Relaxed structures from a DFT study of Al substituting for Ni at the coincidence interface of NiAl(110) with bcc Ta(110)

They can include metastable forms and reference structures, such as a clean host or a free molecule. Learned potentials proposed many of the starting structures, and made any amorphous part.

A periodic cell (Al48Ni48Ta36), relaxed in r2SCAN with the first 21 atoms held:
132
Lattice="8.5906 0 0 2.8635 8.0993 0 1.9081 0.719 25.8135" pbc="T T T"
Ta 4.364 1.773 21.035
Ta 7.228 1.773 21.035
Ta 10.091 1.773 21.035
Ta 4.667 7.039 21.037
Ta 7.531 7.039 21.037
Ta 10.395 7.039 21.037
Ta 3.089 4.404 21.104
Ta 5.953 4.404 21.104
Ta 8.816 4.404 21.104
Ni 4.522 8.462 23.332
Ni 7.386 8.462 23.332
Ni 10.249 8.462 23.332
Al 3.049 2.422 23.39
Al 5.913 2.422 23.39
Al 8.776 2.422 23.39
Ni 4.52 4.415 23.36
Ni 7.384 4.415 23.36
Ni 10.247 4.415 23.36
Al 5.99 6.406 23.39
Al 8.854 6.406 23.39
Al 11.718 6.406 23.39
Al 1.178 1.679 1.617
Al 4.042 1.679 1.617
Al 6.905 1.679 1.617
Ni 2.612 3.704 1.617
Ni 5.476 3.704 1.617
Ni 8.34 3.704 1.617
Al 4.047 5.728 1.614
Al 6.911 5.728 1.614
Al 9.774 5.728 1.614
Ni 5.476 7.753 1.607
Ni 8.34 7.753 1.607
Ni 11.203 7.753 1.607
Ni 2.612 1.68 3.648
Ni 5.476 1.68 3.648
Ni 8.34 1.68 3.648
Al 4.044 3.709 3.641
Al 6.908 3.709 3.641
Al 9.771 3.709 3.641
Ni 2.613 5.737 3.64
Ni 5.477 5.737 3.64
Ni 8.34 5.737 3.64
Al 4.045 7.758 3.635
Al 6.908 7.758 3.635
Al 9.772 7.758 3.635
Al 1.181 1.69 5.672
Al 4.045 1.69 5.672
Al 6.908 1.69 5.672
Ni 2.613 3.711 5.667
Ni 5.476 3.711 5.667
Ni 8.34 3.711 5.667
Al 4.045 5.739 5.666
Al 6.909 5.739 5.666
Al 9.772 5.739 5.666
Ni 5.477 7.767 5.659
Ni 8.34 7.767 5.659
Ni 11.204 7.767 5.659
Ni 2.613 1.695 7.7
Ni 5.477 1.695 7.7
Ni 8.34 1.695 7.7
Al 4.042 3.719 7.692
Al 6.906 3.719 7.692
Al 9.769 3.719 7.692
Ni 2.613 5.744 7.69
Ni 5.477 5.744 7.69
Ni 8.34 5.744 7.69
Al 4.047 7.769 7.69
Al 6.911 7.769 7.69
Al 9.775 7.769 7.69
Al 4.044 1.699 9.736
Al 6.908 1.699 9.736
Al 9.771 1.699 9.736
Ni 2.604 3.701 9.718
Ni 5.467 3.701 9.718
Ni 8.331 3.701 9.718
Al 4.045 5.749 9.716
Al 6.909 5.749 9.716
Al 9.772 5.749 9.716
Ni 5.486 7.796 9.716
Ni 8.35 7.796 9.716
Ni 11.213 7.796 9.716
Al 4.009 3.761 11.73
Al 6.873 3.761 11.73
Al 9.736 3.761 11.73
Al 4.082 7.745 11.731
Al 6.946 7.745 11.731
Al 9.809 7.745 11.731
Ni 2.611 1.704 11.788
Ni 5.475 1.704 11.789
Ni 8.337 1.705 11.789
Ni 5.478 5.752 11.761
Ni 8.341 5.752 11.761
Ni 11.205 5.752 11.761
Ta 4.043 5.764 14.015
Ta 6.907 5.764 14.015
Ta 9.771 5.764 14.015
Ta 2.476 3.13 14.08
Ta 5.34 3.13 14.08
Ta 8.203 3.13 14.08
Ta 5.625 8.395 14.084
Ta 8.489 8.395 14.084
Ta 11.352 8.395 14.084
Ta 4.064 1.707 16.378
Ta 6.927 1.707 16.378
Ta 9.791 1.707 16.378
Ta 3.125 4.428 16.416
Ta 5.988 4.428 16.416
Ta 8.852 4.428 16.416
Ta 4.951 7.096 16.425
Ta 7.814 7.096 16.425
Ta 10.678 7.096 16.425
Ta 5.046 3.072 18.694
Ta 7.91 3.072 18.694
Ta 10.773 3.072 18.694
Ta 4.01 5.741 18.704
Ta 6.873 5.741 18.704
Ta 9.737 5.741 18.704
Ta 5.934 8.462 18.74
Ta 8.798 8.462 18.74
Ta 11.661 8.462 18.74
Ni 4.511 2.371 25.404
Ni 7.374 2.371 25.404
Ni 10.238 2.371 25.404
Al 5.952 4.418 25.405
Al 8.816 4.418 25.405
Al 11.679 4.418 25.405
Ni 4.53 6.466 25.402
Ni 7.394 6.466 25.402
Ni 10.258 6.466 25.402
Al 5.953 8.468 25.384
Al 8.816 8.468 25.384
Al 11.68 8.468 25.384

A slab (Al49Ni47Ta36), relaxed in r2SCAN with the first 21 atoms held:
132
Lattice="8.5906 0 0 2.8635 8.0993 0 0 0 36.48" pbc="T T F"
Ta 1.503 1.775 13.38
Ta 4.367 1.775 13.38
Ta 7.23 1.775 13.38
Ta 3.086 4.408 13.448
Ta 5.95 4.408 13.448
Ta 8.814 4.408 13.448
Ta 4.67 7.041 13.38
Ta 7.533 7.041 13.38
Ta 10.397 7.041 13.38
Ni 1.654 0.359 15.676
Ni 4.518 0.359 15.676
Ni 7.381 0.359 15.676
Al 3.048 2.416 15.734
Al 5.911 2.416 15.734
Al 8.775 2.416 15.734
Ni 1.654 4.408 15.704
Ni 4.518 4.408 15.704
Ni 7.382 4.408 15.704
Al 3.125 6.4 15.734
Al 5.989 6.4 15.734
Al 8.852 6.4 15.734
Ta 0.223 0.359 6.504
Ta 3.086 0.359 6.505
Ta 5.95 0.358 6.504
Ta 2.13 3.047 6.503
Ta 4.994 3.048 6.503
Ta 7.857 3.047 6.503
Ta 4.043 5.769 6.503
Ta 6.907 5.769 6.503
Ta 9.77 5.769 6.503
Ta 1.19 1.706 8.744
Ta 4.054 1.706 8.744
Ta 6.917 1.706 8.744
Ta 3.087 4.408 8.726
Ta 5.95 4.408 8.726
Ta 8.814 4.408 8.726
Ta 4.983 7.111 8.744
Ta 7.847 7.111 8.744
Ta 10.71 7.111 8.744
Ta 2.167 3.079 11.048
Ta 5.031 3.079 11.048
Ta 7.894 3.079 11.048
Ta 4.006 5.737 11.048
Ta 6.87 5.737 11.048
Ta 9.733 5.737 11.048
Ta 0.223 0.358 11.101
Ta 3.086 0.358 11.101
Ta 5.95 0.358 11.101
Al 0.224 0.36 17.728
Al 3.086 0.361 17.728
Al 5.95 0.36 17.728
Ni 1.645 2.362 17.748
Ni 4.508 2.362 17.749
Ni 7.372 2.361 17.748
Al 3.087 4.408 17.749
Al 5.951 4.408 17.749
Al 8.813 4.408 17.748
Ni 4.529 6.457 17.743
Ni 7.392 6.457 17.743
Ni 10.255 6.456 17.742
Ni 1.654 0.361 19.766
Ni 4.518 0.362 19.765
Ni 7.383 0.359 19.763
Al 3.083 2.387 19.776
Al 5.949 2.386 19.776
Al 8.811 2.386 19.776
Ni 1.654 4.413 19.772
Ni 4.519 4.41 19.774
Ni 7.382 4.411 19.774
Al 3.09 6.435 19.765
Al 5.953 6.435 19.766
Al 8.815 6.436 19.765
Al 0.223 0.363 21.792
Al 3.085 0.364 21.793
Al 5.951 0.366 21.791
Ni 1.652 2.382 21.809
Ni 4.518 2.384 21.805
Ni 7.383 2.386 21.809
Al 3.085 4.41 21.796
Al 5.952 4.412 21.798
Al 8.813 4.412 21.797
Ni 4.519 6.438 21.785
Ni 7.383 6.445 21.785
Ni 10.246 6.442 21.781
Ni 1.652 0.36 23.822
Ni 4.519 0.369 23.813
Ni 7.384 0.365 23.815
Al 3.081 2.389 23.833
Al 5.955 2.391 23.833
Al 8.813 2.39 23.835
Ni 1.652 4.413 23.823
Ni 4.518 4.41 23.821
Ni 7.385 4.419 23.83
Al 3.086 6.437 23.806
Al 5.95 6.439 23.805
Al 8.814 6.44 23.806
Al 3.087 0.368 25.842
Al 5.952 0.367 25.835
Al 3.085 4.416 25.839
Al 5.949 4.415 25.846
Ni 7.379 6.431 25.821
Ni 10.246 6.442 25.821
Ni 4.521 6.454 25.82
Al 0.221 0.374 25.852
Ni 1.642 2.39 25.885
Ni 4.519 2.391 25.86
Ni 7.394 2.394 25.885
Al 8.816 4.41 25.856
Ni 4.531 0.359 27.841
Ni 4.506 4.428 27.848
Al 5.95 6.443 27.848
Al 8.824 6.424 27.828
Al 3.077 6.462 27.828
Ni 1.66 0.393 27.873
Ni 7.366 0.394 27.866
Al 3.113 2.387 27.876
Al 5.924 2.399 27.876
Ni 1.671 4.393 27.87
Ni 7.376 4.395 27.877
Al 8.814 2.394 27.974
Ni 7.444 6.432 29.746
Ni 4.456 6.458 29.747
Ni 10.245 6.445 29.754
Ni 1.831 2.388 29.857
Ni 7.205 2.403 29.857
Al 3.061 0.23 29.956
Al 5.993 0.26 29.975
Al 0.216 0.408 29.97
Al 8.82 4.382 29.971
Al 3.044 4.53 29.978
Al 5.976 4.561 29.959
Al 4.519 2.396 30.348

A slab (Al49Ni47Ta36), relaxed in r2SCAN with the first 21 atoms held:
132
Lattice="8.5906 0 0 2.8635 8.0993 0 0 0 36.48" pbc="T T F"
Ta 1.503 1.775 13.38
Ta 4.367 1.775 13.38
Ta 7.23 1.775 13.38
Ta 3.086 4.408 13.448
Ta 5.95 4.408 13.448
Ta 8.814 4.408 13.448
Ta 4.67 7.041 13.38
Ta 7.533 7.041 13.38
Ta 10.397 7.041 13.38
Ni 1.654 0.359 15.676
Ni 4.518 0.359 15.676
Ni 7.381 0.359 15.676
Al 3.048 2.416 15.734
Al 5.911 2.416 15.734
Al 8.775 2.416 15.734
Ni 1.654 4.408 15.704
Ni 4.518 4.408 15.704
Ni 7.382 4.408 15.704
Al 3.125 6.4 15.734
Al 5.989 6.4 15.734
Al 8.852 6.4 15.734
Al 4.045 1.702 4.622
Ta 5.939 0.368 6.438
Ta 2.147 3.037 6.432
Ta 2.993 0.245 6.53
Ta 0.209 0.352 6.465
Ta 7.87 3.058 6.467
Ta 5.08 3.164 6.53
Ta 6.931 5.74 6.474
Ta 4.016 5.794 6.48
Ta 9.767 5.763 6.479
Ta 1.182 1.712 8.727
Ta 4.052 1.705 8.727
Ta 6.922 1.698 8.729
Ta 3.075 4.411 8.722
Ta 8.816 4.408 8.72
Ta 7.857 7.109 8.734
Ta 10.704 7.11 8.734
Ta 5.966 4.42 8.773
Ta 4.963 7.099 8.787
Ta 2.167 3.077 11.045
Ta 5.024 3.067 11.047
Ta 7.895 3.078 11.043
Ta 9.735 5.736 11.039
Ta 0.219 0.36 11.095
Ta 3.09 0.367 11.097
Ta 5.948 0.357 11.094
Ta 4.005 5.733 11.056
Ta 6.872 5.745 11.054
Al 0.222 0.359 17.728
Al 3.087 0.359 17.728
Al 5.95 0.359 17.729
Ni 1.645 2.36 17.749
Ni 4.508 2.361 17.748
Ni 7.372 2.361 17.749
Al 3.087 4.408 17.749
Al 5.95 4.408 17.749
Al 8.814 4.407 17.749
Ni 4.528 6.456 17.745
Ni 7.393 6.456 17.746
Ni 10.255 6.456 17.743
Ni 1.654 0.36 19.765
Ni 4.518 0.359 19.766
Ni 7.382 0.359 19.766
Al 3.083 2.384 19.774
Al 5.948 2.384 19.774
Al 8.811 2.384 19.776
Ni 1.655 4.409 19.774
Ni 4.518 4.409 19.775
Ni 7.382 4.408 19.774
Al 3.089 6.433 19.769
Al 5.953 6.433 19.768
Al 8.817 6.433 19.769
Al 0.223 0.361 21.794
Al 3.087 0.36 21.793
Al 5.949 0.36 21.792
Ni 1.656 2.378 21.805
Ni 4.518 2.38 21.801
Ni 7.38 2.383 21.805
Al 3.088 4.409 21.797
Al 5.949 4.409 21.798
Al 8.814 4.408 21.798
Ni 4.519 6.44 21.788
Ni 7.382 6.436 21.788
Ni 10.246 6.438 21.792
Ni 1.66 0.36 23.818
Ni 4.519 0.357 23.815
Ni 7.375 0.362 23.811
Al 3.097 2.385 23.836
Al 5.939 2.385 23.836
Al 8.813 2.385 23.833
Ni 1.661 4.407 23.819
Ni 4.517 4.412 23.823
Ni 7.377 4.409 23.826
Al 3.086 6.437 23.815
Al 5.95 6.434 23.815
Al 8.814 6.431 23.815
Al 0.222 0.365 25.826
Al 3.089 0.362 25.841
Al 5.947 0.359 25.837
Al 3.089 4.412 25.84
Al 5.948 4.409 25.845
Al 8.814 4.405 25.83
Ni 4.518 6.441 25.848
Ni 7.382 6.429 25.848
Ni 10.245 6.435 25.849
Ni 1.68 2.39 25.865
Ni 4.518 2.386 25.925
Ni 7.356 2.38 25.865
Ni 4.522 0.348 27.837
Ni 1.646 0.361 27.84
Ni 7.383 0.376 27.834
Al 8.813 2.385 27.828
Ni 1.653 4.395 27.838
Ni 4.514 4.423 27.841
Ni 7.391 4.41 27.844
Al 3.081 6.442 27.864
Al 5.95 6.435 27.87
Al 8.819 6.429 27.864
Al 3.121 2.377 27.972
Al 5.915 2.393 27.972
Ni 1.564 2.383 29.765
Ni 7.472 2.388 29.765
Ni 4.5 6.357 29.79
Ni 10.246 6.435 29.779
Ni 7.4 6.513 29.789
Al 3.034 0.351 29.917
Al 5.989 0.384 29.916
Al 3.047 4.386 29.918
Al 6.002 4.419 29.919
Al 0.231 0.33 29.99
Al 8.806 4.44 29.991

A slab (Al49Ni47Ta36), relaxed in r2SCAN with the first 21 atoms held:
132
Lattice="8.5906 0 0 2.8635 8.0993 0 0 0 36.48" pbc="T T F"
Ta 1.503 1.775 13.38
Ta 4.367 1.775 13.38
Ta 7.23 1.775 13.38
Ta 3.086 4.408 13.448
Ta 5.95 4.408 13.448
Ta 8.814 4.408 13.448
Ta 4.67 7.041 13.38
Ta 7.533 7.041 13.38
Ta 10.397 7.041 13.38
Ni 1.654 0.359 15.676
Ni 4.518 0.359 15.676
Ni 7.381 0.359 15.676
Al 3.048 2.416 15.734
Al 5.911 2.416 15.734
Al 8.775 2.416 15.734
Ni 1.654 4.408 15.704
Ni 4.518 4.408 15.704
Ni 7.382 4.408 15.704
Al 3.125 6.4 15.734
Al 5.989 6.4 15.734
Al 8.852 6.4 15.734
Ta 0.222 0.36 6.501
Ta 3.085 0.36 6.501
Ta 5.949 0.359 6.501
Ta 2.129 3.048 6.499
Ta 4.993 3.048 6.499
Ta 7.856 3.048 6.5
Ta 4.041 5.77 6.499
Ta 6.905 5.77 6.499
Ta 9.769 5.771 6.499
Ta 1.189 1.706 8.742
Ta 4.053 1.706 8.742
Ta 6.916 1.706 8.742
Ta 3.085 4.409 8.724
Ta 5.949 4.409 8.724
Ta 8.812 4.409 8.724
Ta 4.982 7.112 8.742
Ta 7.845 7.112 8.742
Ta 10.709 7.112 8.742
Ta 2.166 3.08 11.047
Ta 5.03 3.08 11.047
Ta 7.893 3.08 11.047
Ta 4.005 5.738 11.047
Ta 6.868 5.738 11.047
Ta 9.732 5.738 11.047
Ta 0.222 0.359 11.099
Ta 3.086 0.359 11.099
Ta 5.949 0.359 11.099
Al 0.223 0.358 17.729
Al 3.086 0.358 17.729
Al 5.95 0.357 17.729
Ni 1.645 2.361 17.745
Ni 4.508 2.36 17.746
Ni 7.372 2.359 17.745
Al 3.087 4.408 17.748
Al 5.949 4.407 17.748
Al 8.814 4.407 17.748
Ni 4.528 6.455 17.746
Ni 7.392 6.454 17.745
Ni 10.255 6.455 17.745
Ni 1.655 0.358 19.767
Ni 4.518 0.356 19.767
Ni 7.382 0.357 19.768
Al 3.085 2.382 19.773
Al 5.946 2.381 19.772
Al 8.811 2.382 19.771
Ni 1.657 4.406 19.771
Ni 4.518 4.406 19.773
Ni 7.38 4.406 19.771
Al 3.09 6.431 19.772
Al 5.952 6.431 19.773
Al 8.816 6.431 19.771
Al 0.223 0.356 21.793
Al 3.086 0.356 21.792
Al 5.95 0.356 21.793
Ni 1.656 2.373 21.8
Ni 4.518 2.378 21.803
Ni 7.379 2.376 21.797
Al 3.087 4.405 21.798
Al 5.949 4.406 21.798
Al 8.813 4.406 21.786
Ni 4.518 6.433 21.803
Ni 7.38 6.437 21.8
Ni 10.248 6.435 21.796
Ni 1.658 0.357 23.817
Ni 4.515 0.353 23.817
Ni 7.382 0.355 23.817
Al 3.087 2.38 23.828
Al 5.949 2.378 23.826
Al 8.814 2.379 23.819
Ni 1.639 4.406 23.809
Ni 4.518 4.405 23.829
Ni 7.397 4.404 23.809
Al 3.087 6.431 23.826
Al 5.949 6.429 23.827
Al 8.813 6.431 23.819
Al 0.219 0.353 25.838
Al 3.086 0.355 25.843
Al 5.953 0.356 25.838
Al 3.057 4.403 25.811
Al 5.979 4.406 25.811
Ni 1.642 2.377 25.856
Ni 4.518 2.39 25.881
Ni 7.395 2.381 25.851
Al 8.813 4.404 25.869
Ni 4.518 6.418 25.881
Ni 7.394 6.432 25.855
Ni 10.232 6.428 25.851
Ni 1.616 0.332 27.865
Ni 4.557 0.376 27.865
Ni 7.382 0.354 27.872
Al 3.024 2.285 27.884
Al 6.017 2.312 27.881
Al 8.811 2.394 27.895
Ni 1.713 4.397 27.884
Ni 7.323 4.41 27.884
Al 8.815 6.413 27.895
Al 3.019 6.495 27.881
Al 6.012 6.522 27.884
Al 4.519 4.404 28.065
Ni 1.642 2.361 29.825
Ni 7.391 2.377 29.828
Ni 4.521 2.46 29.773
Ni 4.516 6.347 29.773
Ni 7.394 6.446 29.825
Ni 10.236 6.43 29.828
Al 0.224 0.341 29.998
Al 3.086 0.354 29.98
Al 5.948 0.366 29.998
Al 8.813 4.404 29.986
Al 2.986 4.398 30.229
Al 6.05 4.409 30.23

A slab (Al48Ni48Ta36), relaxed in r2SCAN with the first 21 atoms held:
132
Lattice="8.5906 0 0 2.8635 8.0993 0 0 0 36.48" pbc="T T F"
Ta 1.503 1.775 13.38
Ta 4.367 1.775 13.38
Ta 7.23 1.775 13.38
Ta 3.086 4.408 13.448
Ta 5.95 4.408 13.448
Ta 8.814 4.408 13.448
Ta 4.67 7.041 13.38
Ta 7.533 7.041 13.38
Ta 10.397 7.041 13.38
Ni 1.654 0.359 15.676
Ni 4.518 0.359 15.676
Ni 7.381 0.359 15.676
Al 3.048 2.416 15.734
Al 5.911 2.416 15.734
Al 8.775 2.416 15.734
Ni 1.654 4.408 15.704
Ni 4.518 4.408 15.704
Ni 7.382 4.408 15.704
Al 3.125 6.4 15.734
Al 5.989 6.4 15.734
Al 8.852 6.4 15.734
Ta 0.224 0.358 6.505
Ta 3.087 0.358 6.505
Ta 5.951 0.358 6.505
Ta 2.131 3.046 6.504
Ta 4.995 3.046 6.504
Ta 7.858 3.046 6.504
Ta 4.044 5.769 6.504
Ta 6.907 5.769 6.504
Ta 9.771 5.769 6.504
Ta 1.191 1.705 8.745
Ta 4.054 1.705 8.745
Ta 6.918 1.705 8.745
Ta 3.087 4.408 8.727
Ta 5.951 4.408 8.727
Ta 8.814 4.408 8.727
Ta 4.984 7.11 8.745
Ta 7.847 7.11 8.745
Ta 10.711 7.11 8.745
Ta 2.168 3.078 11.049
Ta 5.031 3.078 11.049
Ta 7.895 3.078 11.049
Ta 4.007 5.737 11.049
Ta 6.87 5.737 11.049
Ta 9.734 5.737 11.049
Ta 0.223 0.358 11.101
Ta 3.087 0.358 11.101
Ta 5.95 0.358 11.101
Al 0.223 0.358 17.728
Al 3.086 0.358 17.728
Al 5.95 0.358 17.728
Ni 1.645 2.36 17.746
Ni 4.508 2.361 17.746
Ni 7.372 2.361 17.746
Al 3.086 4.408 17.749
Al 5.95 4.408 17.749
Al 8.814 4.408 17.749
Ni 4.528 6.456 17.746
Ni 7.392 6.456 17.746
Ni 10.255 6.456 17.746
Ni 1.655 0.358 19.766
Ni 4.518 0.359 19.766
Ni 7.382 0.358 19.766
Al 3.084 2.384 19.771
Al 5.947 2.384 19.771
Al 8.811 2.384 19.771
Ni 1.655 4.408 19.775
Ni 4.518 4.408 19.775
Ni 7.382 4.408 19.775
Al 3.089 6.433 19.771
Al 5.953 6.433 19.771
Al 8.816 6.433 19.771
Al 0.223 0.358 21.793
Al 3.086 0.358 21.793
Al 5.95 0.358 21.793
Ni 1.654 2.379 21.795
Ni 4.518 2.379 21.795
Ni 7.381 2.379 21.795
Al 3.086 4.408 21.798
Al 5.95 4.408 21.798
Al 8.813 4.408 21.798
Ni 4.519 6.437 21.795
Ni 7.382 6.437 21.795
Ni 10.246 6.437 21.795
Ni 1.655 0.358 23.816
Ni 4.518 0.358 23.815
Ni 7.382 0.358 23.816
Al 3.086 2.383 23.822
Al 5.95 2.383 23.822
Al 8.813 2.383 23.822
Ni 1.654 4.408 23.823
Ni 4.518 4.407 23.823
Ni 7.382 4.407 23.823
Al 3.087 6.432 23.823
Al 5.95 6.432 23.823
Al 8.813 6.432 23.823
Al 0.223 0.358 25.839
Al 3.086 0.358 25.839
Al 5.95 0.358 25.839
Al 3.086 4.407 25.842
Al 5.95 4.407 25.843
Al 8.813 4.407 25.843
Ni 1.654 2.382 25.859
Ni 4.518 2.382 25.859
Ni 7.382 2.382 25.859
Ni 4.518 6.433 25.86
Ni 7.381 6.432 25.86
Ni 10.245 6.432 25.859
Ni 1.655 0.357 27.851
Ni 4.518 0.357 27.851
Ni 7.381 0.357 27.851
Al 3.086 2.382 27.876
Al 5.95 2.382 27.876
Al 8.813 2.382 27.878
Ni 1.655 4.407 27.855
Ni 4.518 4.407 27.855
Ni 7.382 4.407 27.855
Al 3.086 6.432 27.877
Al 5.95 6.432 27.878
Al 8.814 6.432 27.877
Ni 1.656 2.382 29.79
Ni 4.518 2.382 29.788
Ni 7.38 2.382 29.79
Ni 4.518 6.432 29.791
Ni 7.382 6.431 29.791
Ni 10.245 6.431 29.791
Al 0.223 0.358 29.972
Al 3.087 0.357 29.972
Al 5.95 0.357 29.973
Al 3.086 4.407 29.974
Al 5.949 4.407 29.974
Al 8.814 4.407 29.973
